Relaxed point defects in Si2CuBN4 (Pmn21)

Each is one defect in a periodic cell, named by the atoms that it adds and removes. Nearby atoms may have rearranged, and its site needn't be the most stable one. Unless it was free, the lattice is the bulk crystal's, which may come from another functional.

Fe in place of one B atom (B15Cu16FeN64Si32, charge -1, atomic moments summing to 3.7 μB), loosely relaxed in r2SCAN:
128
Lattice="-5.9072 0 9.5231 5.9072 0 9.5231 -5.9072 9.7491 0" pbc="T T T"
N -5.907 8.657 1.569
N -1.706 1.664 1.738
N -4.197 6.531 1.74
N -2.945 4.232 2.054
Cu 0.001 0.764 2.438
Si -1.474 3.275 2.445
B -2.951 5.8 2.357
Si -4.435 8.16 2.371
N -2.944 1.069 3.941
N -2.951 5.956 3.951
N -7.14 8.072 4.118
N -4.673 8.072 4.118
N -1.258 3.186 4.198
N 0.001 0.628 4.426
N -5.906 5.503 4.422
B -5.907 8.82 4.734
Si -1.484 1.56 4.778
Si 1.486 1.56 4.777
B 0 3.936 4.773
Cu -2.977 4.108 4.815
Si -4.426 6.447 4.759
Si -1.476 6.448 4.755
Cu -2.962 8.967 4.803
N -5.907 3.763 6.309
N -5.907 8.672 6.324
N 0 3.79 6.363
N -4.18 1.619 6.454
N -1.719 1.654 6.521
N 1.72 1.653 6.521
N -7.616 6.546 6.502
N -4.197 6.545 6.503
N -1.721 6.537 6.502
N -2.947 4.241 6.786
N -8.87 9.092 6.778
N -2.944 9.091 6.778
B -2.949 0.891 7.118
B 2.95 0.891 7.118
Si -4.407 3.242 7.086
Si -1.481 3.292 7.145
Si 1.482 3.291 7.145
B -2.964 5.795 7.117
Si -7.383 8.184 7.121
Si -4.431 8.182 7.121
Si -1.472 8.158 7.128
Cu 0.001 0.785 7.198
Cu -5.906 5.555 7.228
Cu 0.001 5.654 7.203
N -2.911 0.998 8.714
N 2.912 0.996 8.713
N -8.845 5.975 8.714
N -2.966 5.975 8.714
N -4.494 3.038 8.753
N -1.249 3.219 8.89
N 1.249 3.219 8.89
N -1.231 8.068 8.877
N -7.178 8.21 8.86
N -4.636 8.21 8.86
N -5.905 5.933 9.143
N -5.906 0.604 9.177
N 0.001 0.69 9.191
N 0.001 5.509 9.187
Si -4.398 1.525 9.495
Si 4.399 1.522 9.495
Si -1.487 1.589 9.509
Si 1.489 1.589 9.508
B 0 3.95 9.498
Fe -5.914 4.085 9.518
Si -1.482 6.445 9.511
Si 1.485 6.446 9.51
Si -7.407 6.599 9.512
Si -4.404 6.6 9.512
B 0 8.814 9.493
B -5.907 8.892 9.477
Cu -3.032 4.117 9.587
Cu 3.032 4.116 9.587
Cu -8.903 8.962 9.606
Cu -2.912 8.96 9.606
N 0.001 3.787 11.09
N -5.906 8.685 11.083
N -4.2 1.664 11.262
N -1.726 1.666 11.26
N 1.727 1.666 11.26
N -1.709 6.531 11.263
N -7.643 6.574 11.265
N -4.17 6.574 11.266
N -5.906 3.854 11.433
N -2.961 4.232 11.577
N -8.866 9.11 11.575
N -2.947 9.11 11.575
Cu 0.001 0.777 11.948
B -2.97 0.922 11.876
B 2.971 0.922 11.877
Si -1.479 3.293 11.886
Si 1.48 3.292 11.887
B -2.954 5.8 11.88
Si -7.377 8.183 11.903
Si -4.436 8.182 11.904
Si -1.471 8.161 11.894
Si -4.431 3.274 11.969
Cu 0.001 5.636 11.962
Cu -5.906 5.756 11.975
N -2.96 1.069 13.464
N -2.953 5.956 13.474
N -1.235 3.193 13.631
N 1.236 3.194 13.631
N -7.142 8.082 13.649
N -4.672 8.082 13.649
N -4.649 3.186 13.722
N 0.001 0.627 13.925
N -5.906 5.51 13.978
Si -1.482 1.558 14.249
Si 1.484 1.559 14.25
B 0 3.936 14.253
Cu -2.931 4.108 14.338
Si -4.429 6.449 14.277
Si -1.479 6.447 14.282
B -5.907 8.822 14.263
Cu -2.947 8.968 14.327
N -5.907 8.657 15.85
N -1.727 1.618 15.976
N -4.185 6.536 16.025
N -2.96 4.241 16.308
Si -1.501 3.242 16.607
B -2.942 5.795 16.639
Cu 0.001 0.761 16.713
Si -4.434 8.158 16.652
N -1.417 3.033 18.273
N -4.675 8.068 18.401

Fe in place of one B atom (B15Cu16FeN64Si32, charge +1, atomic moments summing to 3.7 μB), loosely relaxed in r2SCAN:
128
Lattice="-5.9072 0 9.5231 5.9072 0 9.5231 -5.9072 9.7491 0" pbc="T T T"
N -5.906 8.658 1.57
N -1.709 1.658 1.739
N -4.194 6.532 1.741
N -2.947 4.231 2.044
Cu 0 0.763 2.441
B -2.953 5.803 2.359
Si -4.436 8.158 2.377
Si -1.492 3.262 2.454
N -2.945 1.07 3.944
N -2.952 5.948 3.953
N -7.141 8.074 4.122
N -4.672 8.073 4.123
N -1.254 3.189 4.19
N -0.001 0.63 4.425
N -5.906 5.503 4.423
B -5.907 8.821 4.736
Si -1.483 1.558 4.779
Si 1.482 1.559 4.773
B 0 3.943 4.771
Cu -2.978 4.101 4.814
Si -4.428 6.447 4.757
Si -1.48 6.449 4.757
Cu -2.961 8.964 4.802
N -5.907 3.772 6.313
N -5.905 8.676 6.326
N 0.002 3.795 6.359
N -4.184 1.622 6.46
N -1.719 1.656 6.521
N 1.72 1.654 6.517
N -7.608 6.542 6.509
N -4.206 6.537 6.512
N -1.725 6.535 6.505
N -2.949 4.235 6.793
N -8.868 9.098 6.785
N -2.944 9.093 6.78
B -2.95 0.896 7.114
B 2.948 0.89 7.109
Si -4.404 3.243 7.061
Si -1.476 3.292 7.141
Si 1.48 3.289 7.139
B -2.965 5.796 7.122
Si -7.382 8.188 7.116
Si -4.43 8.184 7.118
Si -1.471 8.158 7.129
Cu 0.002 0.792 7.196
Cu -5.912 5.555 7.234
Cu 0 5.658 7.195
N -2.924 1.031 8.713
N 2.915 1.019 8.708
N -8.843 5.964 8.726
N -2.963 5.967 8.725
N -4.535 3.068 8.772
N -1.247 3.229 8.894
N 1.261 3.232 8.899
N -1.231 8.073 8.879
N -7.172 8.209 8.861
N -4.637 8.209 8.864
N -5.9 5.908 9.143
N -5.905 0.603 9.176
N -0.002 0.692 9.189
N 0.005 5.516 9.184
Si -4.407 1.507 9.509
Si 4.4 1.481 9.51
Si -1.483 1.597 9.518
Si 1.48 1.592 9.517
B 0.003 3.966 9.508
Fe -5.943 4.08 9.5
Si -1.475 6.454 9.515
Si 1.483 6.457 9.515
Si -7.42 6.618 9.521
Si -4.384 6.615 9.52
B 0.004 8.807 9.498
B -5.905 8.896 9.485
Cu -3.041 4.081 9.572
Cu 3.055 4.077 9.566
Cu -8.893 8.976 9.593
Cu -2.913 8.976 9.596
N 0.001 3.793 11.093
N -5.906 8.685 11.085
N -4.202 1.663 11.262
N -1.727 1.668 11.263
N 1.727 1.666 11.263
N -1.709 6.533 11.263
N -7.636 6.574 11.269
N -4.176 6.574 11.27
N -5.909 3.825 11.376
N -2.961 4.234 11.568
N -8.868 9.111 11.569
N -2.947 9.11 11.57
Cu -0.001 0.778 11.949
B -2.965 0.918 11.879
B 2.964 0.915 11.884
Si -1.475 3.293 11.889
Si 1.473 3.29 11.893
B -2.951 5.803 11.882
Si -7.379 8.191 11.909
Si -4.434 8.187 11.911
Si -1.469 8.159 11.899
Si -4.414 3.266 11.973
Cu 0.002 5.643 11.963
Cu -5.906 5.716 11.955
N -2.962 1.069 13.464
N -2.95 5.949 13.476
N -1.235 3.195 13.632
N 1.235 3.195 13.636
N -4.655 3.19 13.711
N -7.141 8.08 13.652
N -4.672 8.081 13.653
N 0.002 0.625 13.925
N -5.905 5.508 13.96
Si -1.48 1.554 14.24
Si 1.482 1.555 14.248
B -0.001 3.944 14.246
Cu -2.932 4.1 14.337
Si -1.477 6.449 14.281
Si -4.422 6.45 14.28
B -5.906 8.822 14.267
Cu -2.946 8.965 14.33
N -5.906 8.662 15.856
N -1.725 1.616 15.974
N -4.182 6.535 16.03
N -2.955 4.237 16.317
Si -1.506 3.236 16.57
B -2.939 5.799 16.643
Cu -0.004 0.771 16.712
Si -4.433 8.158 16.652
N -1.395 3.035 18.28
N -4.669 8.073 18.403

Fe in place of one B atom (B15Cu16FeN64Si32, charge +3, atomic moments summing to 1.9 μB), loosely relaxed in r2SCAN:
128
Lattice="-5.9072 0 9.5231 5.9072 0 9.5231 -5.9072 9.7491 0" pbc="T T T"
N -5.906 8.658 1.579
N -1.713 1.654 1.745
N -4.192 6.53 1.743
N -2.947 4.232 2.034
Cu 0.001 0.774 2.431
Si -1.508 3.261 2.432
B -2.958 5.797 2.364
Si -4.437 8.151 2.383
N -2.947 1.068 3.948
N -2.956 5.944 3.956
N -7.141 8.073 4.132
N -4.672 8.073 4.132
N -1.249 3.196 4.165
N 0 0.634 4.427
N -5.907 5.506 4.419
B -5.907 8.821 4.742
Si -1.485 1.568 4.771
Si 1.486 1.569 4.77
B 0 3.942 4.757
Cu -2.97 4.096 4.814
Si -4.43 6.444 4.761
Si -1.489 6.451 4.759
Cu -2.961 8.957 4.796
N -5.907 3.793 6.319
N 0 3.796 6.349
N -5.906 8.674 6.334
N -4.185 1.621 6.463
N -1.722 1.658 6.519
N 1.722 1.658 6.518
N -7.594 6.526 6.525
N -4.219 6.525 6.525
N -1.731 6.532 6.505
N -2.956 4.232 6.798
N -8.866 9.094 6.784
N -2.947 9.094 6.784
B -2.95 0.896 7.114
B 2.95 0.897 7.114
Si -4.405 3.24 7.056
Si -1.478 3.296 7.14
Si 1.479 3.295 7.14
B -2.969 5.792 7.127
Si -7.383 8.179 7.119
Si -4.431 8.178 7.12
Si -1.472 8.155 7.131
Cu 0.001 0.8 7.171
Cu 0.001 5.662 7.167
Cu -5.906 5.523 7.291
N -2.932 1.041 8.712
N 2.934 1.043 8.711
N -8.85 5.96 8.73
N -2.961 5.961 8.729
N -7.233 3.062 8.791
N -4.578 3.066 8.791
N -1.26 3.239 8.897
N 1.26 3.24 8.897
N -1.235 8.072 8.883
N -7.169 8.205 8.868
N -4.646 8.205 8.868
N -5.906 0.599 9.181
N 0 0.699 9.18
N 0.001 5.521 9.172
N -5.906 5.903 9.159
Si -4.413 1.492 9.523
Si 4.414 1.49 9.524
Si -1.488 1.606 9.519
Si 1.489 1.606 9.517
B 0 3.97 9.508
Fe -5.908 4.112 9.469
Si -1.475 6.454 9.518
Si 1.477 6.455 9.518
Si -7.453 6.627 9.534
Si -4.36 6.628 9.532
B 0 8.8 9.504
B -5.907 8.898 9.492
Cu -3.08 4.077 9.559
Cu 3.08 4.075 9.557
Cu -8.894 8.975 9.584
Cu -2.916 8.975 9.585
N 0 3.798 11.092
N -5.906 8.684 11.09
N -4.194 1.653 11.268
N -1.728 1.668 11.266
N 1.729 1.668 11.265
N -5.907 3.803 11.293
N -1.714 6.531 11.266
N -7.631 6.568 11.279
N -4.183 6.567 11.278
N -2.959 4.232 11.557
N -8.866 9.105 11.571
N -2.947 9.106 11.571
Cu 0.001 0.789 11.923
B -2.958 0.911 11.887
B 2.959 0.911 11.887
Si -1.471 3.296 11.892
Si 1.472 3.295 11.892
Cu -5.907 5.658 11.921
B -2.948 5.797 11.887
Si -7.379 8.189 11.915
Si -4.434 8.187 11.916
Si -1.469 8.152 11.906
Si -4.399 3.259 11.956
Cu 0.001 5.651 11.951
N -2.958 1.068 13.471
N -2.949 5.944 13.478
N -1.235 3.201 13.636
N 1.235 3.201 13.636
N -4.659 3.196 13.689
N -7.14 8.078 13.655
N -4.675 8.078 13.655
N 0 0.627 13.914
N -5.907 5.506 13.933
Si -1.479 1.564 14.246
Si 1.48 1.564 14.246
B 0 3.951 14.241
Cu -2.938 4.095 14.339
Si -1.476 6.443 14.285
Si -4.417 6.451 14.281
B -5.908 8.825 14.268
Cu -2.948 8.957 14.318
N -5.906 8.672 15.863
N -1.721 1.622 15.986
N -4.175 6.531 16.029
N -2.95 4.232 16.323
Si -1.501 3.241 16.579
B -2.937 5.791 16.65
Cu 0 0.786 16.712
Si -4.434 8.154 16.655
N -4.671 8.073 18.407

Fe in place of one B atom (B15Cu16FeN64Si32, charge -3, atomic moments summing to 2 μB), loosely relaxed in r2SCAN:
128
Lattice="-5.9072 0 9.5231 5.9072 0 9.5231 -5.9072 9.7491 0" pbc="T T T"
N -5.907 8.659 1.566
N -4.198 6.535 1.73
N -1.72 1.636 1.803
N -2.964 4.233 2.053
B -2.954 5.795 2.344
Cu 0.001 0.768 2.448
Si -1.462 3.273 2.414
Si -4.433 8.166 2.36
N -2.95 5.966 3.94
N -2.954 1.048 3.956
N -7.14 8.074 4.113
N -4.674 8.074 4.113
N -1.27 3.175 4.212
N 0.001 0.626 4.447
N -5.906 5.514 4.389
Si -4.426 6.448 4.746
B -5.907 8.821 4.737
Si -1.493 1.56 4.789
Si 1.495 1.561 4.788
B 0 3.918 4.774
Cu -2.982 4.108 4.778
Si -1.475 6.453 4.753
Cu -2.966 8.96 4.826
N -5.907 3.792 6.245
N -5.907 8.659 6.328
N -4.189 1.636 6.432
N 0.001 3.78 6.369
N -1.729 1.649 6.538
N 1.73 1.649 6.537
N -7.623 6.544 6.486
N -4.19 6.544 6.487
N -1.717 6.554 6.498
N -2.914 4.26 6.732
N -8.868 9.101 6.802
N -2.945 9.102 6.802
Si -4.405 3.285 7.016
Si -1.484 3.289 7.143
Si 1.486 3.288 7.144
B -2.951 5.796 7.101
Si -7.385 8.171 7.132
Si -4.428 8.171 7.132
Si -1.471 8.172 7.136
Cu 0.001 0.771 7.204
B -2.982 0.916 7.16
B 2.984 0.917 7.16
Cu -5.906 5.605 7.219
Cu 0.001 5.652 7.198
N -4.45 3.162 8.641
N -2.993 1.041 8.748
N 2.996 1.041 8.748
N -8.849 5.963 8.695
N -2.963 5.964 8.695
N -1.244 3.202 8.884
N 1.244 3.203 8.884
N -7.16 8.138 8.868
N -4.654 8.139 8.868
N -1.233 8.06 8.877
N -5.906 0.585 9.149
N 0.001 0.663 9.187
N 0.001 5.501 9.179
N -5.906 5.712 9.184
Si -1.526 1.564 9.5
Si 1.528 1.565 9.498
B 0 3.931 9.489
Si -1.489 6.44 9.5
Si 1.491 6.44 9.5
Si -7.37 6.498 9.498
Si -4.442 6.498 9.497
B 0 8.829 9.478
B -5.907 8.859 9.477
Si -4.573 1.735 9.562
Si 4.575 1.735 9.563
Cu -3.009 4.117 9.588
Cu 3.006 4.117 9.588
Cu -8.879 8.975 9.594
Cu -2.936 8.976 9.594
Fe -5.904 3.722 9.836
N 0 3.782 11.08
N -5.906 8.678 11.081
N -4.186 1.633 11.326
N -1.723 1.655 11.26
N 1.724 1.655 11.26
N -1.709 6.536 11.253
N -7.649 6.564 11.25
N -4.164 6.564 11.251
N -2.944 4.233 11.575
N -8.858 9.098 11.579
N -2.954 9.099 11.578
N -5.91 4.014 11.653
Cu 0.001 0.772 11.935
B -2.964 0.906 11.89
B 2.965 0.907 11.89
Si -4.449 3.272 11.932
Si -1.482 3.284 11.867
Si 1.481 3.282 11.867
Cu 0.001 5.642 11.936
B -2.952 5.795 11.867
Si -7.378 8.167 11.89
Si -4.435 8.166 11.891
Si -1.473 8.167 11.883
Cu -5.906 5.895 12.032
N -2.95 1.048 13.48
N -2.955 5.966 13.463
N -1.234 3.189 13.608
N 1.234 3.189 13.608
N -7.147 8.087 13.647
N -4.668 8.087 13.647
N -4.639 3.175 13.732
N 0.001 0.625 13.914
N -5.906 5.517 14.014
Si -1.478 1.557 14.244
Si 1.48 1.557 14.242
B -0.001 3.942 14.221
Cu -2.93 4.107 14.301
Si -1.48 6.448 14.269
Si -4.43 6.453 14.276
B -5.907 8.824 14.257
Cu -2.943 8.959 14.349
N -5.906 8.661 15.844
N -1.716 1.637 15.956
N -4.189 6.553 16.022
N -2.991 4.259 16.256
Si -1.501 3.286 16.541
B -2.955 5.795 16.623
Cu 0.001 0.771 16.713
Si -4.435 8.171 16.66
N -1.455 3.164 18.167
N -4.674 8.061 18.4

Fe in place of one B atom (B15Cu16FeN64Si32, charge -2, atomic moments summing to 3 μB), loosely relaxed in r2SCAN:
128
Lattice="-5.9072 0 9.5231 5.9072 0 9.5231 -5.9072 9.7491 0" pbc="T T T"
N -5.907 8.662 1.565
N -4.195 6.534 1.733
N -1.71 1.658 1.783
N -2.943 4.231 2.057
B -2.949 5.8 2.35
Cu 0.003 0.768 2.443
Si -4.434 8.165 2.363
Si -1.462 3.271 2.461
N -2.949 5.963 3.944
N -2.947 1.06 3.951
N -7.14 8.075 4.114
N -4.673 8.075 4.114
N -1.261 3.181 4.225
N 0.001 0.628 4.44
N -5.905 5.512 4.396
Si -4.425 6.451 4.749
B -5.907 8.821 4.736
Si -1.489 1.557 4.795
Si 1.492 1.554 4.797
B 0 3.931 4.795
Cu -2.983 4.111 4.792
Si -1.475 6.455 4.755
Cu -2.966 8.968 4.815
N -5.907 3.787 6.26
N -5.907 8.664 6.326
N -4.187 1.635 6.438
N -0.001 3.788 6.38
N -1.726 1.653 6.539
N 1.727 1.652 6.541
N -7.623 6.545 6.491
N -4.191 6.544 6.492
N -1.718 6.551 6.5
N -2.921 4.257 6.749
N -8.869 9.101 6.794
N -2.945 9.1 6.793
Si -4.4 3.28 7.023
B -2.973 0.909 7.148
B 2.974 0.907 7.15
B -2.953 5.798 7.107
Si -7.385 8.176 7.128
Si -4.429 8.174 7.129
Si -1.471 8.17 7.133
Cu 0 0.775 7.205
Si -1.484 3.292 7.151
Si 1.483 3.291 7.152
Cu -5.907 5.597 7.218
Cu 0 5.661 7.205
N -2.97 1.025 8.74
N 2.972 1.019 8.743
N -4.456 3.126 8.666
N -8.848 5.96 8.704
N -2.964 5.961 8.704
N -1.247 3.208 8.891
N 1.25 3.209 8.892
N -1.233 8.064 8.876
N -7.164 8.155 8.865
N -4.651 8.155 8.865
N -5.908 0.589 9.149
N 0.001 0.669 9.189
N 0.002 5.505 9.185
N -5.906 5.761 9.173
Si -1.512 1.569 9.503
Si 1.516 1.568 9.503
Si -4.513 1.662 9.524
Si 4.514 1.667 9.534
B 0.002 3.94 9.496
Si -1.487 6.444 9.503
Si 1.49 6.446 9.502
Si -7.376 6.524 9.501
Si -4.436 6.524 9.501
B -0.001 8.823 9.48
B -5.907 8.865 9.477
Cu -3.021 4.109 9.598
Cu 3.031 4.106 9.6
Cu -8.883 8.965 9.597
Cu -2.932 8.961 9.601
Fe -5.952 3.767 9.696
N 0.003 3.785 11.085
N -5.906 8.679 11.081
N -4.198 1.67 11.297
N -1.727 1.662 11.258
N 1.729 1.66 11.26
N -1.71 6.534 11.256
N -7.643 6.567 11.257
N -4.17 6.565 11.257
N -5.892 3.934 11.566
N -2.956 4.232 11.581
N -8.866 9.11 11.574
N -2.949 9.106 11.578
Cu 0 0.775 11.935
B -2.973 0.92 11.877
B 2.972 0.916 11.885
Si -1.477 3.287 11.872
Si 1.485 3.285 11.873
Cu 0.001 5.641 11.943
B -2.955 5.801 11.873
Si -7.38 8.176 11.891
Si -4.433 8.173 11.892
Si -1.472 8.166 11.886
Si -4.426 3.272 12.004
Cu -5.907 5.831 12.016
N -2.96 1.063 13.468
N -2.954 5.964 13.467
N -1.232 3.191 13.612
N 1.238 3.193 13.613
N -7.146 8.087 13.645
N -4.669 8.086 13.646
N -4.642 3.181 13.757
N 0.003 0.626 13.913
N -5.905 5.514 14.005
Si -1.479 1.553 14.236
Si 1.482 1.558 14.242
B 0.003 3.944 14.226
Cu -2.915 4.111 14.313
Si -4.429 6.456 14.278
Si -1.479 6.45 14.273
B -5.907 8.824 14.256
Cu -2.944 8.965 14.341
N -5.907 8.664 15.844
N -1.721 1.63 15.952
N -4.189 6.552 16.024
N -2.992 4.26 16.266
Si -1.514 3.279 16.522
B -2.954 5.799 16.629
Cu -0.001 0.771 16.705
Si -4.436 8.17 16.657
N -1.475 3.112 18.16
N -4.674 8.065 18.399

Fe in place of one B atom (B15Cu16FeN64Si32, charge +2, atomic moments summing to 0.9 μB), loosely relaxed in r2SCAN:
128
Lattice="-5.9072 0 9.5231 5.9072 0 9.5231 -5.9072 9.7491 0" pbc="T T T"
N -5.907 8.652 1.575
N -1.711 1.655 1.744
N -4.193 6.528 1.744
N -2.949 4.233 2.034
Cu 0.001 0.771 2.42
Si -1.498 3.268 2.422
B -2.959 5.798 2.369
Si -4.434 8.156 2.377
N -2.946 1.07 3.945
N -2.958 5.948 3.962
N -7.142 8.074 4.123
N -4.671 8.072 4.123
N -1.248 3.196 4.16
N -0.001 0.63 4.415
N -5.907 5.507 4.419
B -5.906 8.82 4.735
Si -1.482 1.566 4.765
Si 1.483 1.566 4.767
B 0.001 3.94 4.756
Cu -2.968 4.098 4.817
Si -4.433 6.449 4.766
Si -1.489 6.457 4.76
Cu -2.965 8.965 4.806
N -5.907 3.789 6.323
N 0 3.794 6.349
N -5.907 8.677 6.328
N -4.186 1.62 6.46
N -1.723 1.658 6.512
N 1.724 1.659 6.514
N -7.591 6.526 6.528
N -4.222 6.527 6.53
N -1.735 6.531 6.508
N -2.956 4.231 6.801
N -8.869 9.096 6.782
N -2.942 9.096 6.782
B -2.949 0.893 7.111
B 2.95 0.894 7.111
Si -4.405 3.234 7.061
Si -1.478 3.29 7.136
Si 1.479 3.292 7.135
B -2.973 5.792 7.132
Si -7.386 8.188 7.113
Si -4.427 8.189 7.113
Si -1.475 8.158 7.131
Cu 0.001 0.8 7.177
Cu 0 5.662 7.162
Cu -5.906 5.511 7.314
N -2.927 1.04 8.709
N 2.926 1.04 8.708
N -8.846 5.963 8.737
N -2.967 5.963 8.736
N -7.24 3.04 8.785
N -4.575 3.045 8.786
N -1.26 3.236 8.893
N 1.263 3.234 8.894
N -1.236 8.071 8.879
N -7.172 8.211 8.86
N -4.641 8.209 8.86
N -5.907 0.587 9.178
N -0.001 0.695 9.179
N 0 5.514 9.168
N -5.904 5.928 9.185
Fe -5.912 4.11 9.44
Si -4.412 1.483 9.522
Si 4.411 1.48 9.521
Si -1.484 1.6 9.517
Si 1.484 1.598 9.518
B 0.002 3.962 9.502
Si -1.477 6.457 9.518
Si 1.478 6.456 9.519
Si -7.442 6.634 9.541
Si -4.37 6.634 9.542
B 0.002 8.793 9.501
B -5.906 8.9 9.487
Cu -3.079 4.07 9.556
Cu 3.08 4.068 9.555
Cu -8.898 8.981 9.594
Cu -2.914 8.981 9.594
N 0 3.796 11.088
N -5.907 8.686 11.088
N -4.196 1.656 11.269
N -1.727 1.667 11.263
N 1.728 1.668 11.265
N -5.907 3.826 11.293
N -1.713 6.527 11.265
N -7.635 6.573 11.286
N -4.178 6.573 11.288
N -2.955 4.232 11.557
N -8.866 9.11 11.568
N -2.947 9.11 11.569
Cu 0.001 0.782 11.942
B -2.961 0.913 11.886
B 2.961 0.913 11.886
Si -4.408 3.27 11.945
Si -1.472 3.293 11.893
Si 1.473 3.293 11.893
Cu -5.907 5.681 11.938
B -2.947 5.798 11.892
Si -7.381 8.195 11.916
Si -4.433 8.195 11.915
Si -1.472 8.154 11.9
Cu 0.001 5.645 11.953
N -2.961 1.07 13.468
N -2.948 5.948 13.485
N -1.235 3.201 13.638
N 1.237 3.199 13.639
N -4.658 3.194 13.683
N -7.142 8.082 13.655
N -4.671 8.079 13.655
N 0 0.625 13.925
N -5.908 5.511 13.95
Si -1.481 1.56 14.242
Si 1.481 1.558 14.244
B 0.001 3.952 14.243
Cu -2.938 4.097 14.342
Si -1.473 6.45 14.288
Si -4.417 6.455 14.285
B -5.906 8.822 14.269
Cu -2.945 8.964 14.328
N -5.907 8.663 15.862
N -1.72 1.619 15.98
N -4.171 6.532 16.035
N -2.948 4.231 16.326
Si -1.501 3.232 16.584
Cu 0 0.774 16.711
B -2.933 5.792 16.655
Si -4.431 8.159 16.654
N -4.669 8.069 18.403
